Relaxed structures: Fm-3m NbN(100) on Pnma PrScO3(100)

9 cells of NbN(100) on 2 of PrScO3(100), with [02-1] along [01-1]; the film is strained by +5.0% and −1.6% in the plane and −0.3% along its normal. The learned potential PET-MAD placed the film on the substrate, for up to three pairs of terminations. DFT then relaxed up to 6 Å on each side of the interface, with the rest of the substrate held and the rest of the film rigid, and the same atoms of each slab alone.

The interface (54 N, 54 Nb, 84 O, 28 Pr and 28 Sc atoms), relaxed in r2SCAN+rVV10:
248
Lattice="5.6084 8.0379 0 -5.6084 8.0379 0 0 0 46.08" pbc="T T F"
O -1.947 3.905 7.021
O -1.947 8.152 7.025
O 3.661 8.152 7.025
O -1.947 11.943 7.021
O 0.492 2.012 7.638
O 0.492 10.05 7.638
Pr -2.713 6.031 7.717
Pr 2.896 6.031 7.717
Sc -0.168 3.925 7.966
O -0.379 6.031 8.008
Sc -0.166 8.136 7.968
Sc 5.443 8.136 7.968
Sc -0.168 11.963 7.966
O -0.379 14.069 8.008
Pr -2.836 10.052 8.077
Pr 2.772 10.052 8.077
O 1.619 4.414 9.08
O -3.989 7.642 9.081
O 1.619 7.642 9.081
O 1.619 12.452 9.08
O -1.106 3.623 9.692
O -1.104 8.43 9.693
O 4.505 8.43 9.693
O -1.106 11.661 9.692
Pr 0.098 6.029 10.494
Pr 0.098 14.067 10.494
O -3.366 10.049 10.588
O 2.242 10.049 10.588
Sc 2.769 4.005 10.796
Sc -2.839 8.053 10.796
Sc 2.77 8.053 10.796
Sc 2.769 12.043 10.796
O -2.271 6.03 10.929
O 3.337 6.03 10.929
Pr -0.068 2.01 11.129
Pr -0.068 10.048 11.129
O 1.121 4.461 11.989
O -4.488 7.596 11.989
O 1.121 7.596 11.989
O 1.121 12.499 11.989
O -1.683 3.577 12.559
O -1.683 8.48 12.559
O 3.925 8.48 12.559
O -1.683 11.615 12.559
Pr -2.883 6.028 13.413
Pr 2.726 6.028 13.413
O 0.584 2.01 13.512
O 0.583 10.047 13.512
Sc 0 0 13.725
Sc 0 4.019 13.725
Sc 0 8.038 13.725
Sc 0 12.057 13.725
O -0.584 6.028 13.938
O -0.583 14.066 13.938
Pr -2.726 10.047 14.038
Pr 2.883 10.047 14.038
O 1.683 4.461 14.892
O -3.925 7.596 14.892
O 1.683 7.596 14.892
O 1.683 12.499 14.892
O -1.121 3.577 15.461
O -1.121 8.48 15.461
O 4.488 8.48 15.461
O -1.121 11.615 15.461
Pr 0.079 6.028 16.315
Pr 0.079 14.066 16.315
O -3.388 10.047 16.415
O 2.221 10.047 16.415
Sc -2.804 4.019 16.628
Sc 2.804 4.019 16.628
Sc -2.804 8.038 16.628
Sc 2.804 8.038 16.628
O -2.221 6.028 16.841
O 3.388 6.028 16.841
Pr -0.079 2.01 16.94
Pr -0.079 10.047 16.94
O 1.121 4.461 17.794
O -4.488 7.596 17.794
O 1.121 7.596 17.794
O 1.121 12.499 17.794
O -1.683 3.577 18.363
O -1.683 8.48 18.363
O 3.925 8.48 18.363
O -1.683 11.615 18.363
Pr -2.883 6.028 19.217
Pr 2.726 6.028 19.217
O 0.584 2.01 19.317
O 0.583 10.047 19.317
Sc 0 0 19.53
Sc 0 4.019 19.53
Sc 0 8.038 19.53
Sc 0 12.057 19.53
O -0.584 6.028 19.743
O -0.583 14.066 19.743
Pr -2.726 10.047 19.842
Pr 2.883 10.047 19.842
O 1.683 4.461 20.696
O -3.925 7.596 20.696
O 1.683 7.596 20.696
O 1.683 12.499 20.696
O -1.131 3.544 21.242
O -1.15 8.489 21.213
O 4.466 8.504 21.231
O -1.159 11.584 21.216
Pr 0.065 6.093 22.117
Pr 0.12 14.046 22.111
O 2.247 10.028 22.272
Sc 2.808 4.058 22.408
Sc -2.821 8.02 22.448
Sc 2.809 8.026 22.396
O -3.36 10.072 22.368
Sc -2.763 3.979 22.457
O 3.394 6.049 22.613
O -2.245 5.998 22.679
Pr -0.11 10.027 22.73
Pr -0.123 1.974 22.79
O 1.077 4.477 23.55
O -4.524 7.648 23.58
O 1.099 7.773 23.6
O 1.093 12.394 23.583
O -1.548 8.465 23.98
O -1.566 3.474 24.131
O 4.08 8.392 24.135
O -1.501 11.752 24.061
Pr -3.098 5.859 25.026
Pr 3.104 6.163 25.038
Sc 0.117 4.14 25.276
Sc -0.283 7.795 25.449
Pr 2.538 9.704 25.394
Pr -2.727 10.157 25.366
O 0.492 2.147 25.507
Sc -5.432 8.149 25.544
Sc 0.009 12.008 25.482
O -0.881 5.826 25.777
O -0.133 9.904 25.75
O -0.117 14.091 25.772
O 2.209 4.33 26.047
O -3.381 7.969 25.981
O 1.926 11.838 26.034
O 1.554 7.472 26.118
N -0.423 12.026 27.71
N -3.305 5.843 27.839
N -0.924 7.825 27.763
N -5.327 8.243 27.844
N -2.792 10.242 27.883
N -1.528 3.118 28.047
N 3.447 6.539 28.031
Nb -3.193 8.051 28.027
N 1.709 9.445 28.049
Nb -0.399 9.94 28.012
Nb 0.124 14.041 28.041
Nb 0.534 2.417 28.108
Nb 2.822 4.537 28.069
N 0.822 4.922 28.105
Nb -1.114 5.652 28.084
Nb 1.218 7.163 28.12
Nb 1.852 11.705 28.08
Nb 3.913 8.929 28.187
Nb -0.205 12.014 29.93
Nb -0.84 7.581 30.005
Nb -3.373 5.951 30.069
Nb -5.188 8.475 30.071
Nb -2.752 10.086 30.072
N 0.658 2.709 30.212
Nb -1.609 3.031 30.238
N -1.192 5.345 30.236
Nb 3.367 6.49 30.25
N -0.517 9.827 30.177
N 1.933 11.792 30.249
N -2.369 12.29 30.184
N 0.003 14.263 30.187
Nb 1.109 4.976 30.271
N 1.313 7.279 30.25
N -3.015 8.002 30.273
N 3.802 8.76 30.273
Nb 1.766 9.558 30.25
N -0.267 12.011 32.222
N -0.968 7.771 32.28
N -5.261 8.326 32.302
N -2.845 10.325 32.31
Nb 0.517 2.529 32.408
N -1.564 3.302 32.41
N 1.001 4.782 32.432
Nb -1.125 5.578 32.442
N -3.391 5.846 32.361
N 3.416 6.765 32.425
Nb 1.119 7.067 32.407
Nb 3.904 9.049 32.412
N 1.609 9.348 32.429
Nb 1.855 11.637 32.417
Nb -2.379 12.524 32.356
Nb -0.032 14.12 32.416
Nb -3.122 8.151 32.487
Nb -0.66 9.928 32.451
N 0.732 2.58 34.558
Nb -1.449 3.027 34.558
Nb 1.043 4.813 34.558
N -1.138 5.26 34.558
Nb -3.319 5.706 34.558
Nb 3.536 6.599 34.558
N 1.355 7.046 34.558
Nb -0.826 7.493 34.558
N -3.007 7.939 34.558
Nb -5.188 8.386 34.558
N 3.848 8.832 34.558
Nb 1.666 9.279 34.558
N -0.515 9.725 34.558
Nb -2.696 10.172 34.558
N 1.978 11.511 34.558
Nb -0.203 11.958 34.558
N -2.384 12.405 34.558
N 0.109 14.191 34.558
N -1.449 3.036 36.713
N 1.044 4.822 36.713
N -3.318 5.715 36.713
N 3.536 6.608 36.713
N -0.826 7.501 36.713
N -5.188 8.394 36.713
N 1.667 9.287 36.713
N -2.695 10.18 36.713
N -0.203 11.967 36.713
Nb 0.733 2.588 36.877
Nb -1.136 5.268 36.877
Nb 1.356 7.054 36.877
Nb -3.006 7.947 36.877
Nb 3.849 8.84 36.877
Nb -0.513 9.733 36.877
Nb 1.98 11.519 36.877
Nb -2.383 12.412 36.877
Nb 0.11 14.199 36.877
Nb -1.442 3.034 38.798
Nb 1.051 4.821 38.798
Nb -3.311 5.714 38.798
Nb 3.544 6.607 38.798
Nb -0.818 7.5 38.798
Nb -5.181 8.393 38.798
Nb 1.674 9.286 38.798
Nb -2.688 10.179 38.798
Nb -0.195 11.965 38.798
N 0.741 2.588 39.061
N -1.129 5.268 39.061
N 1.364 7.054 39.061
N -2.998 7.947 39.061
N 3.857 8.84 39.061
N -0.506 9.733 39.061
N 1.987 11.519 39.061
N -2.375 12.412 39.061
N 0.118 14.198 39.061

The strained slab of Fm-3m NbN(100) alone (54 N and 54 Nb atoms), relaxed in r2SCAN+rVV10:
108
Lattice="5.6084 8.0379 0 -5.6084 8.0379 0 0 0 25.6" pbc="T T F"
N -0.044 1.005 7.148
N -3.075 10.793 7.134
N -0.611 12.702 7.104
N -3.694 6.412 7.158
N -1.866 3.648 7.348
N 0.66 5.315 7.261
N 3.122 7.195 7.332
N -1.245 8.227 7.272
N 1.24 9.924 7.324
Nb 0.387 3.108 7.502
Nb 2.902 4.925 7.493
Nb -1.497 5.993 7.533
Nb 0.845 7.525 7.529
Nb -3.464 8.624 7.49
Nb -0.892 10.487 7.51
Nb 1.466 12.336 7.502
Nb -0.27 14.921 7.494
Nb 3.345 9.54 7.55
Nb 0.132 0.892 9.445
Nb -3.103 10.694 9.438
Nb -0.561 12.473 9.413
Nb -1.903 3.451 9.54
Nb 0.746 5.487 9.513
Nb -3.711 6.267 9.457
Nb 3.005 7.046 9.545
Nb -1.244 7.962 9.472
Nb 1.425 9.922 9.526
N 0.333 3.204 9.557
N 2.87 4.831 9.563
N -1.51 5.739 9.597
N 0.921 7.753 9.619
N -3.349 8.462 9.591
N 3.546 9.239 9.598
N -0.866 10.248 9.568
N 1.598 12.116 9.612
N -0.334 14.758 9.552
N -0.621 12.633 11.629
N 0.032 0.943 11.664
N -1.935 3.768 11.714
N 0.623 5.408 11.72
N -3.78 6.423 11.669
N 3.045 7.324 11.713
N -1.292 8.227 11.669
N 1.266 9.929 11.724
N -3.151 10.875 11.655
Nb 0.192 3.185 11.801
Nb 2.848 5.076 11.786
Nb -1.596 5.999 11.814
Nb 0.815 7.742 11.842
Nb -3.414 8.693 11.835
Nb 3.492 9.55 11.765
Nb -0.974 10.456 11.822
Nb -0.411 14.849 11.813
Nb 1.514 12.29 11.854
Nb 0.133 0.7 13.896
N 0.445 2.933 13.896
Nb -1.737 3.379 13.896
N 2.937 4.719 13.896
Nb 0.756 5.165 13.896
N -1.425 5.612 13.896
Nb -3.606 6.059 13.896
Nb 3.249 6.952 13.896
N 1.068 7.398 13.896
Nb -1.113 7.845 13.896
N -3.295 8.291 13.896
N 3.56 9.184 13.896
Nb 1.379 9.631 13.896
N -0.802 10.077 13.896
Nb -2.983 10.524 13.896
N 1.691 11.864 13.896
Nb -0.49 12.31 13.896
N -0.179 14.543 13.896
N 0.133 0.709 16.051
N -1.736 3.388 16.051
N 0.757 5.174 16.051
N -3.606 6.067 16.051
N 3.249 6.96 16.051
N -1.113 7.853 16.051
N 1.38 9.639 16.051
N -2.982 10.533 16.051
N -0.49 12.319 16.051
Nb 0.446 2.941 16.215
Nb 2.939 4.727 16.215
Nb -1.424 5.62 16.215
Nb 1.069 7.406 16.215
Nb -3.293 8.299 16.215
Nb 3.562 9.192 16.215
Nb -0.8 10.085 16.215
Nb 1.692 11.871 16.215
Nb -0.177 14.551 16.215
Nb 0.141 0.707 18.136
Nb -1.729 3.386 18.136
Nb 0.764 5.173 18.136
Nb -3.598 6.066 18.136
Nb 3.256 6.959 18.136
Nb -1.106 7.852 18.136
Nb 1.387 9.638 18.136
Nb -2.975 10.531 18.136
Nb -0.482 12.318 18.136
N 0.454 2.94 18.399
N 2.946 4.726 18.399
N -1.416 5.62 18.399
N 1.077 7.406 18.399
N -3.285 8.299 18.399
N 3.569 9.192 18.399
N -0.793 10.085 18.399
N 1.7 11.871 18.399
N -0.17 14.55 18.399
